Relaxed structures from a DFT study of these cases:
- Mo(C6H6)2 adsorbed on AlN(0001), with NH2 on three in four of the top Al atoms and NH3 on the rest
- the reaction Mo(C6H6)2 → Mo(C6H6)* + C6H6 on AlN(0001), with NH2 on three in four of the top Al atoms and NH3 on the rest
- the reaction N-H* + Mo(C6H6)2 → N-Mo(C6H6)(C6H6·H)* on AlN(0001), with NH2 on three in four of the top Al atoms and NH3 on the rest

They can include metastable forms and reference structures, such as a clean host or a free molecule. Learned potentials proposed many of the starting structures, and made any amorphous part.

A slab (Al48C12H48MoN60), relaxed in r2SCAN+rVV10 with the first 57 atoms held:
169
Lattice="10.7517 0 0 -5.3759 9.3113 0 0 0 32.5" pbc="T T F"
H 1.787 0.009 6
H -0.886 1.552 6
H 1.786 3.095 6
H 7.163 3.113 6
H 4.49 4.656 6
H 1.787 6.216 6
H 7.163 6.199 6
H -0.885 7.759 6
H 1.787 9.303 6
N 7.169 0.002 7.022
N 4.48 1.552 7.023
N 9.854 1.552 7.022
N 1.793 3.106 7.022
N 7.169 3.103 7.022
N -0.896 4.656 7.023
N 4.478 4.656 7.022
N -3.583 6.209 7.023
N 1.793 6.206 7.022
N -0.897 7.76 7.023
N 4.48 7.759 7.023
N -3.583 9.31 7.023
Al 3.621 0.063 7.587
Al 0.896 1.552 7.617
Al 6.199 1.552 7.587
Al 3.62 3.04 7.587
Al -1.755 3.167 7.587
Al 0.823 4.656 7.587
Al 6.272 4.656 7.617
Al -1.755 6.144 7.587
Al 3.62 6.271 7.587
Al 0.896 7.76 7.617
Al 6.199 7.759 7.587
Al 3.621 9.248 7.587
N 3.584 0 9.482
N 8.96 0 9.482
N 0.896 1.552 9.482
N 6.272 1.552 9.482
N -1.792 3.104 9.482
N 3.584 3.104 9.482
N 0.896 4.656 9.482
N 6.272 4.656 9.482
N -1.792 6.208 9.482
N 3.584 6.208 9.482
N -4.48 7.759 9.482
N 0.896 7.759 9.482
Al 1.792 0 10.07
Al 7.168 0 10.07
Al -0.896 1.552 10.07
Al 4.48 1.552 10.07
Al 1.792 3.104 10.07
Al 7.168 3.104 10.07
Al -0.896 4.656 10.07
Al 4.48 4.656 10.07
Al -3.584 6.208 10.07
Al 1.792 6.208 10.07
Al -0.896 7.759 10.07
Al 4.48 7.759 10.07
N 1.79 0.007 11.946
N 7.162 6.204 11.946
N -0.89 7.757 11.946
N -0.892 1.55 11.95
N 4.479 1.554 11.958
N 1.786 3.103 11.952
N 7.169 3.11 11.951
N -0.895 4.655 11.958
N 4.483 4.652 11.952
N 1.794 6.212 11.951
N 4.478 7.758 11.957
N 1.787 9.31 11.951
Al 8.955 0.003 12.563
Al 0.895 1.553 12.583
Al 6.277 1.557 12.563
Al 3.575 3.107 12.567
Al 8.96 3.097 12.566
Al 0.902 4.661 12.567
Al 6.271 4.655 12.582
Al -1.798 6.212 12.555
Al 3.585 6.199 12.568
Al -4.474 7.763 12.555
Al 0.897 7.758 12.581
Al -1.793 9.304 12.554
N 6.274 1.567 14.444
N -1.783 3.095 14.45
N -1.806 6.212 14.431
N -4.471 7.769 14.431
N -1.789 9.298 14.43
N 3.575 9.308 14.445
N 0.896 1.553 14.462
N 3.564 3.1 14.453
N 0.901 4.674 14.453
N 6.269 4.656 14.462
N 3.597 6.193 14.455
N 0.897 7.756 14.458
Al 4.476 1.544 14.967
Al -0.901 4.664 14.97
Al 4.487 7.76 14.971
Al 1.801 0.005 15.066
Al 7.156 0.007 15.076
Al 9.857 1.537 15.09
Al 1.767 3.11 15.085
Al 7.179 3.113 15.085
Al 4.485 4.632 15.086
Al 1.808 6.224 15.086
Al 7.158 6.214 15.066
Al -0.896 7.749 15.067
N 7.01 0.046 16.904
N 1.874 0.099 16.931
N 9.882 1.378 16.934
N 4.423 1.468 16.897
N 1.576 3.162 16.929
N 7.295 3.226 16.93
N 4.532 4.442 16.932
N -0.948 4.738 16.902
N 7.036 6.232 16.93
N 1.941 6.353 16.93
N -0.856 7.636 16.931
N 4.569 7.758 16.905
H 1.019 0.562 17.239
H 5.212 0.887 17.208
H 3.521 1.025 17.173
H -1.848 4.336 17.203
H 7.066 5.263 17.244
H -0.883 5.74 17.182
H 5.401 7.197 17.184
H -0.031 8.146 17.245
H 4.677 8.734 17.212
H 4.518 2.418 17.268
H -0.169 4.182 17.266
H 3.695 7.369 17.27
H 7.145 0.883 17.449
H 9.041 1.097 17.419
H 7.913 2.597 17.419
H 6.425 3.316 17.44
H 1.785 4.033 17.398
H 3.67 4.196 17.397
H 2.589 5.747 17.412
H -2.925 6.66 17.397
H -1.622 8.109 17.397
H -3.534 8.51 17.395
H 1.939 8.556 17.441
H -0.371 2.077 17.469
H 1.886 2.391 17.505
H 5.042 5.103 17.503
H 1.121 6.49 17.506
H 5.71 2.488 19.949
H 4.445 0.326 19.956
C 5.529 0.322 20.005
C 6.244 1.545 19.998
C 8.362 0.308 20.14
C 7.662 1.539 20.066
H 8.208 2.476 20.071
H 0.303 7.469 20.086
C 0.853 8.404 20.08
C 2.269 8.396 20.147
H 9.445 0.303 20.196
H 2.804 7.455 20.213
Mo 6.859 0.378 21.849
H 4.557 1.602 23.449
C 5.512 1.099 23.539
H 6.668 2.937 23.525
H -0.724 8.417 23.543
C 6.709 1.856 23.578
C 0.19 8.996 23.593
C 7.96 1.198 23.67
H 8.877 1.776 23.683
H 1.484 7.256 23.712
C 1.442 8.338 23.686
C 2.639 9.095 23.723
H 3.596 8.591 23.777

A slab (Al48C12H48MoN60), relaxed in r2SCAN+rVV10 with the first 57 atoms held:
169
Lattice="10.7517 0 0 -5.3759 9.3113 0 0 0 32.5" pbc="T T F"
H 1.787 0.009 6
H -0.886 1.552 6
H 1.786 3.095 6
H 7.163 3.113 6
H 4.49 4.656 6
H 1.787 6.216 6
H 7.163 6.199 6
H -0.885 7.759 6
H 1.787 9.303 6
N 7.169 0.002 7.022
N 4.48 1.552 7.023
N 9.854 1.552 7.022
N 1.793 3.106 7.022
N 7.169 3.103 7.022
N -0.896 4.656 7.023
N 4.478 4.656 7.022
N -3.583 6.209 7.023
N 1.793 6.206 7.022
N -0.897 7.76 7.023
N 4.48 7.759 7.023
N -3.583 9.31 7.023
Al 3.621 0.063 7.587
Al 0.896 1.552 7.617
Al 6.199 1.552 7.587
Al 3.62 3.04 7.587
Al -1.755 3.167 7.587
Al 0.823 4.656 7.587
Al 6.272 4.656 7.617
Al -1.755 6.144 7.587
Al 3.62 6.271 7.587
Al 0.896 7.76 7.617
Al 6.199 7.759 7.587
Al 3.621 9.248 7.587
N 3.584 0 9.482
N 8.96 0 9.482
N 0.896 1.552 9.482
N 6.272 1.552 9.482
N -1.792 3.104 9.482
N 3.584 3.104 9.482
N 0.896 4.656 9.482
N 6.272 4.656 9.482
N -1.792 6.208 9.482
N 3.584 6.208 9.482
N -4.48 7.759 9.482
N 0.896 7.759 9.482
Al 1.792 0 10.07
Al 7.168 0 10.07
Al -0.896 1.552 10.07
Al 4.48 1.552 10.07
Al 1.792 3.104 10.07
Al 7.168 3.104 10.07
Al -0.896 4.656 10.07
Al 4.48 4.656 10.07
Al -3.584 6.208 10.07
Al 1.792 6.208 10.07
Al -0.896 7.759 10.07
Al 4.48 7.759 10.07
N 1.79 0.008 11.946
N 7.163 6.204 11.945
N -0.889 7.757 11.946
N -0.892 1.548 11.951
N 4.48 1.554 11.957
N 1.786 3.103 11.952
N 7.169 3.108 11.952
N -0.894 4.654 11.957
N 4.483 4.651 11.95
N 1.794 6.213 11.952
N 4.478 7.759 11.959
N 1.788 9.31 11.951
Al 8.953 0.004 12.569
Al 0.895 1.554 12.585
Al 6.277 1.555 12.565
Al 3.575 3.107 12.567
Al 8.962 3.096 12.565
Al 0.903 4.661 12.566
Al 6.27 4.656 12.58
Al -1.798 6.211 12.552
Al 3.586 6.199 12.566
Al -4.473 7.763 12.553
Al 0.898 7.76 12.583
Al -1.793 9.304 12.552
N 6.274 1.563 14.449
N -1.78 3.094 14.447
N -1.804 6.209 14.427
N -4.469 7.768 14.428
N -1.791 9.298 14.426
N 0.894 1.554 14.465
N 3.565 3.099 14.453
N 0.902 4.674 14.452
N 6.269 4.657 14.457
N 3.599 6.193 14.452
N 0.898 7.761 14.463
N 3.571 9.308 14.456
Al 4.474 1.542 14.969
Al -0.899 4.663 14.971
Al 4.491 7.759 14.968
Al 1.801 0.004 15.065
Al 7.153 0.009 15.094
Al 9.857 1.538 15.096
Al 1.768 3.111 15.088
Al 7.18 3.115 15.072
Al 4.487 4.631 15.087
Al 1.81 6.224 15.079
Al 7.16 6.213 15.064
Al -0.899 7.748 15.059
N 7.002 0.038 16.945
N 1.874 0.1 16.926
N 9.888 1.389 16.941
N 4.416 1.474 16.899
N 1.584 3.161 16.93
N 7.309 3.224 16.91
N 4.536 4.44 16.932
N -0.946 4.741 16.903
N 7.038 6.229 16.924
N 1.952 6.358 16.921
N -0.848 7.646 16.92
N 4.586 7.742 16.9
H 1.021 0.559 17.241
H 5.204 0.911 17.24
H 3.514 1.028 17.175
H -1.847 4.342 17.204
H 7.068 5.263 17.248
H -0.881 5.741 17.184
H 5.424 7.182 17.171
H -0.026 8.181 17.206
H 4.685 8.713 17.222
H 4.493 2.433 17.252
H -0.171 4.186 17.275
H 3.716 7.335 17.255
H 7.939 2.588 17.375
H 6.445 3.303 17.429
H 1.781 4.023 17.417
H 3.676 4.198 17.405
H 2.586 5.729 17.394
H -2.938 6.669 17.406
H -1.613 8.111 17.395
H -3.515 8.521 17.408
H 1.983 8.533 17.428
H 7.206 0.869 17.482
H 9.078 1.097 17.467
H -0.336 2.073 17.467
H 1.883 2.384 17.504
H 5.056 5.088 17.51
H 1.119 6.463 17.485
H 5.564 2.782 19.229
H 0.155 7.404 19.227
H 2.71 7.517 19.26
H 8.036 2.856 19.54
C 5.996 2.423 20.154
C 0.71 7.53 20.15
C 2.129 7.605 20.17
C 7.409 2.468 20.333
Mo 6.673 0.321 20.631
H 4.083 1.819 20.987
C 5.15 1.872 21.149
H -1.04 7.836 21.367
C 0.042 7.791 21.38
C 2.74 7.933 21.413
H 3.812 8.087 21.427
C 7.992 1.892 21.483
H 9.067 1.858 21.588
C 5.738 1.335 22.338
C 7.145 1.335 22.503
C 0.726 7.377 22.61
C 2.072 7.449 22.626
H 5.117 0.865 23.089
H 7.579 0.862 23.374
H 0.156 6.99 23.447
H 2.659 7.123 23.477

A slab (Al48C12H48MoN60), relaxed in r2SCAN+rVV10 with the first 57 atoms held:
169
Lattice="10.7517 0 0 -5.3759 9.3113 0 0 0 32.5" pbc="T T F"
H 1.787 0.009 6
H -0.886 1.552 6
H 1.786 3.095 6
H 7.163 3.113 6
H 4.49 4.656 6
H 1.787 6.216 6
H 7.163 6.199 6
H -0.885 7.759 6
H 1.787 9.303 6
N 7.169 0.002 7.022
N 4.48 1.552 7.023
N 9.854 1.552 7.022
N 1.793 3.106 7.022
N 7.169 3.103 7.022
N -0.896 4.656 7.023
N 4.478 4.656 7.022
N -3.583 6.209 7.023
N 1.793 6.206 7.022
N -0.897 7.76 7.023
N 4.48 7.759 7.023
N -3.583 9.31 7.023
Al 3.621 0.063 7.587
Al 0.896 1.552 7.617
Al 6.199 1.552 7.587
Al 3.62 3.04 7.587
Al -1.755 3.167 7.587
Al 0.823 4.656 7.587
Al 6.272 4.656 7.617
Al -1.755 6.144 7.587
Al 3.62 6.271 7.587
Al 0.896 7.76 7.617
Al 6.199 7.759 7.587
Al 3.621 9.248 7.587
N 3.584 0 9.482
N 8.96 0 9.482
N 0.896 1.552 9.482
N 6.272 1.552 9.482
N -1.792 3.104 9.482
N 3.584 3.104 9.482
N 0.896 4.656 9.482
N 6.272 4.656 9.482
N -1.792 6.208 9.482
N 3.584 6.208 9.482
N -4.48 7.759 9.482
N 0.896 7.759 9.482
Al 1.792 0 10.07
Al 7.168 0 10.07
Al -0.896 1.552 10.07
Al 4.48 1.552 10.07
Al 1.792 3.104 10.07
Al 7.168 3.104 10.07
Al -0.896 4.656 10.07
Al 4.48 4.656 10.07
Al -3.584 6.208 10.07
Al 1.792 6.208 10.07
Al -0.896 7.759 10.07
Al 4.48 7.759 10.07
N 1.79 0.007 11.945
N 7.162 6.203 11.945
N -0.889 7.757 11.945
N -0.892 1.549 11.951
N 4.48 1.554 11.957
N 1.787 3.103 11.951
N 7.168 3.108 11.951
N -0.894 4.654 11.958
N 4.483 4.652 11.951
N 1.794 6.213 11.951
N 4.478 7.759 11.958
N 1.788 9.31 11.952
Al 8.954 0.003 12.568
Al 0.896 1.554 12.582
Al 6.278 1.556 12.566
Al 3.576 3.107 12.566
Al 8.96 3.096 12.566
Al 0.904 4.661 12.566
Al 6.271 4.654 12.583
Al -1.799 6.212 12.552
Al 3.585 6.199 12.567
Al -4.474 7.762 12.554
Al 0.898 7.759 12.582
Al -1.793 9.305 12.552
N 3.566 3.1 14.45
N -1.806 6.213 14.426
N -4.47 7.768 14.429
N -1.791 9.299 14.427
N 0.897 1.554 14.461
N 6.274 1.563 14.45
N -1.784 3.094 14.45
N 0.904 4.675 14.45
N 6.271 4.654 14.462
N 3.597 6.193 14.454
N 0.897 7.759 14.461
N 3.572 9.309 14.453
Al 4.473 1.545 14.968
Al -0.899 4.664 14.964
Al 4.489 7.759 14.97
Al 1.801 0.005 15.064
Al 7.153 0.005 15.089
Al 9.86 1.539 15.09
Al 1.77 3.112 15.084
Al 7.179 3.111 15.089
Al 4.487 4.632 15.084
Al 1.809 6.225 15.086
Al 7.159 6.213 15.066
Al -0.898 7.75 15.061
N 1.87 0.094 16.928
N 7 0.061 16.934
N 9.889 1.381 16.936
N 4.418 1.467 16.9
N 1.596 3.154 16.922
N 7.278 3.212 16.931
N 4.525 4.439 16.929
N -0.946 4.757 16.883
N 7.039 6.234 16.93
N 1.945 6.365 16.932
N -0.857 7.645 16.921
N 4.573 7.752 16.903
H 1.015 0.554 17.239
H 5.209 0.886 17.209
H 3.516 1.023 17.174
H -1.844 4.38 17.207
H 7.053 5.264 17.243
H -0.876 5.758 17.164
H 5.411 7.197 17.179
H -0.028 8.145 17.239
H 4.675 8.728 17.213
H 4.51 2.418 17.268
H -0.188 4.206 17.289
H 3.702 7.352 17.263
H 7.177 0.934 17.408
H 9.034 1.125 17.407
H 1.736 4.013 17.433
H 3.654 4.18 17.373
H 2.574 5.722 17.393
H -2.912 6.646 17.396
H -1.621 8.114 17.393
H -3.535 8.502 17.387
H -0.374 2.092 17.465
H 1.867 2.373 17.503
H 7.953 2.683 17.463
H 6.421 3.331 17.455
H 5.014 5.106 17.512
H 1.113 6.465 17.499
H 1.981 8.592 17.471
H 8.976 2.267 20.046
C -1.373 3.275 20.032
C 0.031 3.474 20.04
H 7.429 4.238 20.017
C -2.249 4.39 20.021
C 0.558 4.792 20.038
C -1.72 5.705 20.017
C -0.317 5.907 20.026
H -2.39 6.558 20.01
H 0.084 6.914 20.022
H 0.701 2.621 20.054
H 1.632 4.947 20.058
Mo -0.855 4.597 21.806
H -2.447 6.548 23.549
H 8.995 2.273 23.59
H 0.712 2.67 23.599
C -1.372 3.285 23.594
C 0.027 3.511 23.602
H 7.415 4.211 23.562
C -2.267 4.383 23.58
C 0.531 4.835 23.597
H 1.6 5.008 23.592
C -1.763 5.708 23.574
C -0.364 5.934 23.583
H 0.021 6.946 23.57

A slab (Al48C12H48MoN60), relaxed in r2SCAN+rVV10 with the first 57 atoms held:
169
Lattice="10.7517 0 0 -5.3759 9.3113 0 0 0 32.5" pbc="T T F"
H 1.787 0.009 6
H -0.886 1.552 6
H 1.786 3.095 6
H 7.163 3.113 6
H 4.49 4.656 6
H 1.787 6.216 6
H 7.163 6.199 6
H -0.885 7.759 6
H 1.787 9.303 6
N 7.169 0.002 7.022
N 4.48 1.552 7.023
N 9.854 1.552 7.022
N 1.793 3.106 7.022
N 7.169 3.103 7.022
N -0.896 4.656 7.023
N 4.478 4.656 7.022
N -3.583 6.209 7.023
N 1.793 6.206 7.022
N -0.897 7.76 7.023
N 4.48 7.759 7.023
N -3.583 9.31 7.023
Al 3.621 0.063 7.587
Al 0.896 1.552 7.617
Al 6.199 1.552 7.587
Al 3.62 3.04 7.587
Al -1.755 3.167 7.587
Al 0.823 4.656 7.587
Al 6.272 4.656 7.617
Al -1.755 6.144 7.587
Al 3.62 6.271 7.587
Al 0.896 7.76 7.617
Al 6.199 7.759 7.587
Al 3.621 9.248 7.587
N 3.584 0 9.482
N 8.96 0 9.482
N 0.896 1.552 9.482
N 6.272 1.552 9.482
N -1.792 3.104 9.482
N 3.584 3.104 9.482
N 0.896 4.656 9.482
N 6.272 4.656 9.482
N -1.792 6.208 9.482
N 3.584 6.208 9.482
N -4.48 7.759 9.482
N 0.896 7.759 9.482
Al 1.792 0 10.07
Al 7.168 0 10.07
Al -0.896 1.552 10.07
Al 4.48 1.552 10.07
Al 1.792 3.104 10.07
Al 7.168 3.104 10.07
Al -0.896 4.656 10.07
Al 4.48 4.656 10.07
Al -3.584 6.208 10.07
Al 1.792 6.208 10.07
Al -0.896 7.759 10.07
Al 4.48 7.759 10.07
N 1.791 0.006 11.948
N -0.889 1.553 11.946
N 7.165 3.111 11.947
N 7.163 6.205 11.949
N -0.891 7.758 11.948
N 1.789 9.306 11.947
N 4.478 1.553 11.956
N 1.79 3.103 11.954
N -0.894 4.657 11.957
N 4.482 4.654 11.955
N 1.793 6.21 11.954
N 4.481 7.757 11.956
Al 8.958 0.005 12.552
Al 0.898 1.553 12.583
Al 6.277 1.554 12.553
Al 3.58 3.107 12.571
Al 8.958 3.099 12.556
Al 0.901 4.658 12.57
Al 6.27 4.657 12.584
Al -1.798 6.213 12.56
Al 3.584 6.202 12.572
Al -4.473 7.762 12.561
Al 0.895 7.756 12.581
Al -1.793 9.304 12.56
N 8.959 0.007 14.426
N 6.279 1.556 14.427
N 8.957 3.098 14.432
N -1.804 6.211 14.439
N -4.472 7.769 14.44
N -1.788 9.3 14.439
N 0.9 1.554 14.463
N 3.577 3.1 14.461
N 0.896 4.664 14.459
N 6.269 4.658 14.465
N 3.591 6.204 14.462
N 0.895 7.753 14.46
Al 4.49 1.542 14.976
Al -0.908 4.655 14.974
Al 4.483 7.773 14.978
Al 1.801 0.008 15.075
Al 7.169 0.004 15.055
Al 9.853 1.55 15.07
Al 1.78 3.106 15.09
Al 7.172 3.102 15.071
Al 4.484 4.645 15.092
Al 1.799 6.216 15.091
Al 7.156 6.212 15.076
Al -0.892 7.749 15.076
N 1.883 0.084 16.939
N -0.845 1.485 16.927
N 4.529 1.452 16.911
N 1.645 3.153 16.938
N 7.2 3.178 16.93
N 4.514 4.508 16.942
N -1.001 4.668 16.911
N 7.046 6.247 16.939
N 1.896 6.302 16.938
N -0.875 7.636 16.94
N 4.531 7.857 16.915
N 1.697 9.3 16.896
H 5.375 0.904 17.176
H 3.663 0.981 17.226
H -0.073 2.081 17.227
H 6.304 3.571 17.224
H -1.89 4.205 17.185
H -0.978 5.657 17.221
H 5.369 7.343 17.234
H 1.8 8.337 17.216
H 4.578 8.862 17.183
H 1.078 0.575 17.316
H 4.599 2.393 17.302
H -0.212 4.144 17.293
H 7.026 5.308 17.323
H 3.677 7.45 17.299
H -0.056 8.097 17.327
H 7.758 0.492 17.441
H 9.103 1.852 17.42
H 7.244 2.294 17.42
H 1.778 4.049 17.384
H 3.672 4.181 17.394
H 2.606 5.764 17.412
H -2.891 6.661 17.381
H -1.645 8.13 17.378
H -3.549 8.483 17.379
H 2.032 2.423 17.521
H 4.953 5.215 17.517
H 1.076 6.373 17.525
C 8.535 0.194 20.042
H 9.619 0.22 20.023
C 6.379 1.374 20.045
C 7.797 1.406 20.028
H 5.818 2.303 20.03
H 8.317 2.357 20.012
H 4.614 0.106 20.103
C 5.698 0.132 20.084
H 0.537 7.283 20.147
H 3.04 7.337 20.106
C 1.059 8.233 20.107
C 2.477 8.264 20.083
Mo 7.144 0.21 21.841
H 8.362 2.464 23.522
C 5.76 0.223 23.646
C 8.593 0.305 23.593
H 9.675 0.336 23.562
C 6.433 1.47 23.597
C 7.848 1.511 23.571
H 5.863 2.391 23.567
C 2.544 8.37 23.646
H 4.677 0.192 23.654
H 0.614 7.375 23.698
H 3.114 7.448 23.652
C 1.128 8.328 23.672

A slab (Al48C12H48MoN60), relaxed in r2SCAN+rVV10 with the first 57 atoms held:
169
Lattice="10.7517 0 0 -5.3759 9.3113 0 0 0 32.5" pbc="T T F"
H 1.787 0.009 6
H -0.886 1.552 6
H 1.786 3.095 6
H 7.163 3.113 6
H 4.49 4.656 6
H 1.787 6.216 6
H 7.163 6.199 6
H -0.885 7.759 6
H 1.787 9.303 6
N 7.169 0.002 7.022
N 4.48 1.552 7.023
N 9.854 1.552 7.022
N 1.793 3.106 7.022
N 7.169 3.103 7.022
N -0.896 4.656 7.023
N 4.478 4.656 7.022
N -3.583 6.209 7.023
N 1.793 6.206 7.022
N -0.897 7.76 7.023
N 4.48 7.759 7.023
N -3.583 9.31 7.023
Al 3.621 0.063 7.587
Al 0.896 1.552 7.617
Al 6.199 1.552 7.587
Al 3.62 3.04 7.587
Al -1.755 3.167 7.587
Al 0.823 4.656 7.587
Al 6.272 4.656 7.617
Al -1.755 6.144 7.587
Al 3.62 6.271 7.587
Al 0.896 7.76 7.617
Al 6.199 7.759 7.587
Al 3.621 9.248 7.587
N 3.584 0 9.482
N 8.96 0 9.482
N 0.896 1.552 9.482
N 6.272 1.552 9.482
N -1.792 3.104 9.482
N 3.584 3.104 9.482
N 0.896 4.656 9.482
N 6.272 4.656 9.482
N -1.792 6.208 9.482
N 3.584 6.208 9.482
N -4.48 7.759 9.482
N 0.896 7.759 9.482
Al 1.792 0 10.07
Al 7.168 0 10.07
Al -0.896 1.552 10.07
Al 4.48 1.552 10.07
Al 1.792 3.104 10.07
Al 7.168 3.104 10.07
Al -0.896 4.656 10.07
Al 4.48 4.656 10.07
Al -3.584 6.208 10.07
Al 1.792 6.208 10.07
Al -0.896 7.759 10.07
Al 4.48 7.759 10.07
N 1.791 0.007 11.946
N 7.162 6.202 11.946
N -0.89 7.757 11.945
N 7.164 -0.001 11.951
N -0.893 1.549 11.952
N 4.481 1.555 11.959
N 1.787 3.103 11.951
N 7.169 3.109 11.952
N -0.895 4.654 11.958
N 4.484 4.651 11.951
N 1.794 6.213 11.951
N 4.478 7.759 11.957
Al 8.954 0.003 12.567
Al 0.895 1.555 12.582
Al 6.279 1.556 12.568
Al 3.575 3.108 12.568
Al 8.959 3.097 12.567
Al 0.903 4.661 12.565
Al 6.27 4.654 12.585
Al -1.798 6.212 12.554
Al 3.587 6.199 12.565
Al -4.474 7.762 12.552
Al 0.897 7.76 12.581
Al -1.792 9.304 12.552
N 0.901 4.675 14.45
N -1.805 6.212 14.429
N 3.6 6.192 14.448
N -4.47 7.767 14.426
N -1.788 9.299 14.426
N 0.896 1.555 14.461
N 6.276 1.564 14.452
N -1.784 3.095 14.452
N 3.563 3.1 14.454
N 6.269 4.654 14.465
N 0.896 7.761 14.458
N 3.573 9.307 14.452
Al 4.475 1.546 14.966
Al -0.899 4.664 14.969
Al 4.49 7.757 14.972
Al 1.802 0.003 15.055
Al 7.155 0.004 15.091
Al 9.858 1.538 15.087
Al 1.766 3.114 15.089
Al 7.179 3.113 15.094
Al 4.484 4.632 15.091
Al 1.811 6.227 15.075
Al 7.159 6.214 15.066
Al -0.897 7.749 15.064
N 1.869 0.109 16.914
N 7.002 0.061 16.933
N 9.885 1.387 16.934
N 4.413 1.466 16.897
N 1.574 3.153 16.934
N 7.286 3.218 16.938
N 4.526 4.445 16.934
N -0.946 4.754 16.897
N 7.031 6.229 16.925
N 1.958 6.374 16.911
N -0.845 7.635 16.925
N 4.574 7.746 16.903
H 3.505 1.018 17.148
H 1.003 0.564 17.206
H 5.198 0.884 17.216
H -1.843 4.367 17.213
H 7.063 5.262 17.243
H -0.882 5.763 17.156
H 5.409 7.185 17.179
H -0.026 8.154 17.243
H 4.676 8.715 17.226
H 4.498 2.415 17.272
H -0.173 4.209 17.289
H 3.7 7.342 17.256
H 7.154 0.935 17.415
H 9.035 1.113 17.404
H 3.682 4.189 17.426
H 2.557 5.714 17.385
H -2.957 6.674 17.419
H -1.615 8.071 17.419
H -3.517 8.538 17.412
H -0.394 2.115 17.456
H 1.872 2.354 17.478
H 7.944 2.652 17.452
H 6.427 3.327 17.461
H 1.793 3.992 17.455
H 5.052 5.093 17.506
H 1.128 6.522 17.47
H 1.982 8.6 17.481
H 2.789 1.246 19.238
H 0.211 5.729 19.155
H 0.262 0.982 19.259
H 2.658 5.871 19.635
C 0.592 5.377 20.104
C 0.817 1.166 20.172
C 2.228 1.324 20.161
C 1.986 5.472 20.385
Mo 1.282 3.301 20.636
H -1.366 4.758 20.814
C -0.314 4.828 21.05
C 0.157 1.4 21.415
H 9.826 1.377 21.424
C 2.847 1.694 21.387
H 3.908 1.905 21.376
C 2.498 4.903 21.569
H 3.564 4.89 21.75
C 0.201 4.302 22.271
C 1.596 4.322 22.528
C 0.891 1.034 22.63
C 2.231 1.183 22.616
H -0.462 3.824 22.981
H 1.981 3.856 23.426
H 0.364 0.62 23.482
H 2.853 0.898 23.457
